Relaxed crystal structures

TiO2 (R-3m), relaxed in r2SCAN:
{"group": "R-3m", "cell": {"a": 2.978, "c": 13.902}, "sites": [["Ti", "3b", 0, 0, 0.5], ["O", "6c", 0, 0, 0.2351]]}

Na2NiTiO4 (P2/c), relaxed in r2SCAN:
{"group": "P2/c", "cell": {"a": 5.609, "b": 6.014, "c": 5.166, "beta": 107.82}, "sites": [["Ti", "2e", 0, 0.1437, 0.25], ["Ni", "2e", 0, 0.629, 0.25], ["Na", "2f", 0.5, 0.3817, 0.25], ["Na", "2f", 0.5, 0.8721, 0.25], ["O", "4g", 0.7997, 0.1127, 0.5048], ["O", "4g", 0.7936, 0.6354, 0.5244]]}

Na2CoTiO4 (P2/c), relaxed in r2SCAN:
{"group": "P2/c", "cell": {"a": 5.62, "b": 6.067, "c": 5.181, "beta": 107.9}, "sites": [["Ti", "2e", 0, 0.1413, 0.25], ["Co", "2e", 0, 0.6278, 0.25], ["Na", "2f", 0.5, 0.3796, 0.25], ["Na", "2f", 0.5, 0.8734, 0.25], ["O", "4g", 0.8, 0.1101, 0.5035], ["O", "4g", 0.7922, 0.6374, 0.5243]]}

CoO2 (R-3m), relaxed in r2SCAN:
{"group": "R-3m", "cell": {"a": 2.792, "c": 13.733}, "sites": [["Co", "3b", 0, 0, 0.5], ["O", "6c", 0, 0, 0.2347]]}

Na2NiTiO4 (Pmma), relaxed in r2SCAN:
{"group": "Pmma", "cell": {"a": 8.716, "b": 3.003, "c": 6.363}, "sites": [["Ti", "2e", 0.25, 0, 0.2342], ["Ni", "2b", 0, 0.5, 0], ["Na", "2d", 0, 0.5, 0.5], ["Na", "2e", 0.25, 0, 0.7395], ["O", "2f", 0.25, 0.5, 0.0173], ["O", "2f", 0.25, 0.5, 0.4358], ["O", "4i", 0.0264, 0, 0.2173]]}

Na2NiTiO4 (Pmma), relaxed in r2SCAN+U:
{"group": "Pmma", "cell": {"a": 8.756, "b": 3.011, "c": 6.376}, "sites": [["Ti", "2e", 0.25, 0, 0.2367], ["Ni", "2b", 0, 0.5, 0], ["Na", "2d", 0, 0.5, 0.5], ["Na", "2e", 0.25, 0, 0.7409], ["O", "2f", 0.25, 0.5, 0.0201], ["O", "2f", 0.25, 0.5, 0.4378], ["O", "4i", 0.0271, 0, 0.2186]]}

NaNiTiF7 (Imma), relaxed in r2SCAN:
{"group": "Imma", "cell": {"a": 7.17, "b": 10.396, "c": 7.609}, "sites": [["Na", "4a", 0, 0, 0], ["Ti", "4b", 0, 0, 0.5], ["Ni", "4c", 0.25, 0.25, 0.25], ["F", "4e", 0, 0.25, 0.1546], ["F", "8h", 0, 0.4352, 0.7239], ["F", "16j", 0.192, 0.385, 0.4322]]}
